Relaxed point defects in Al2MgNaSbTe3 (Cm)

Each is one defect in a periodic cell, named by the atoms that it adds and removes. Nearby atoms may have rearranged, and its site needn't be the most stable one. Unless it was free, the lattice is the bulk crystal's, which may come from another functional.

Na in place of one Mg atom (Al24Mg11Na13Sb12Te36, charge -1), relaxed in r2SCAN+rVV10:
96
Lattice="1.1423 13.1275 -7.9425 -1.1423 13.1275 7.9425 13.7641 0 8.0477" pbc="T T T"
Te 5.002 13.127 -4.698
Te 0.942 8.756 -2.496
Te 0.983 13.128 -2.521
Te 0.94 17.501 -2.496
Na 3.871 8.742 -2.002
Na 3.887 13.127 -1.956
Na 3.868 17.511 -1.998
Te 4.917 6.555 -0.306
Te 4.937 10.918 -0.295
Te 12.373 13.135 -0.263
Te 4.934 15.335 -0.291
Te 4.917 19.699 -0.306
Al 0.045 4.384 0
Al 0.062 8.755 0.011
Al 0.112 13.128 -0.017
Al 0.061 17.501 0.012
Al 0.043 21.871 -0.001
Al 7.552 10.896 0.08
Al 7.551 15.353 0.075
Sb 0.792 2.208 1.342
Sb 0.79 24.047 1.341
Sb 0.796 6.563 1.366
Sb 0.809 10.942 1.365
Sb 8.248 13.126 1.42
Sb 0.807 15.313 1.366
Sb 0.796 19.693 1.366
Sb 8.249 8.713 1.464
Sb 8.25 17.536 1.459
Al 3.419 2.158 1.794
Al 3.43 6.544 1.803
Al 3.439 10.93 1.797
Al 10.871 13.129 1.841
Al 3.436 15.325 1.8
Al 3.429 19.712 1.803
Al 3.418 24.098 1.793
Al 10.879 8.741 1.852
Al 10.879 17.515 1.853
Te 4.013 4.36 3.244
Te 4.006 13.127 3.246
Te 4.015 21.896 3.242
Te 11.474 6.553 3.297
Te 3.986 8.736 3.255
Te 11.473 10.937 3.29
Te 11.471 15.319 3.292
Te 3.985 17.52 3.255
Te 11.472 19.703 3.3
Mg 6.772 13.126 3.846
Mg 6.773 4.337 3.923
Mg 6.743 8.722 3.86
Mg 14.231 10.94 3.902
Mg 14.23 15.317 3.903
Mg 6.743 17.527 3.857
Mg 6.774 21.908 3.923
Te -0.198 8.755 5.44
Te 7.247 10.915 5.438
Te -0.195 13.128 5.444
Te 7.247 15.336 5.438
Te -0.199 17.501 5.44
Te 7.231 6.574 5.51
Te 7.23 19.672 5.51
Te 7.293 2.234 5.587
Te 7.307 23.996 5.6
Na 2.732 13.128 5.948
Na 10.19 2.196 5.975
Na 10.149 6.571 5.976
Na 2.724 8.781 5.966
Na 10.161 10.94 5.984
Na 10.161 15.316 5.986
Na 2.724 17.474 5.966
Na 10.148 19.687 5.98
Na 10.2 24.073 5.976
Te 3.798 10.955 7.64
Te 11.304 13.128 7.624
Te 3.797 15.3 7.64
Te 11.213 4.397 7.673
Te 11.226 8.748 7.674
Te 11.226 17.508 7.675
Te 11.212 21.864 7.672
Al 6.38 6.581 8.021
Al 6.418 10.956 7.958
Al -1.082 13.128 7.955
Al 6.417 15.297 7.958
Al 6.38 19.671 8.021
Sb 7.197 13.127 9.236
Sb 7.101 8.774 9.374
Sb 7.101 17.477 9.375
Al 9.775 13.127 9.699
Al 9.732 8.761 9.787
Al 9.732 17.493 9.788
Te 10.33 10.959 11.204
Te 10.328 15.295 11.206
Na 5.624 13.103 11.748
Mg 13.079 6.566 11.863
Mg 13.069 10.945 11.854
Mg 13.068 15.311 11.855
Mg 13.079 19.691 11.863
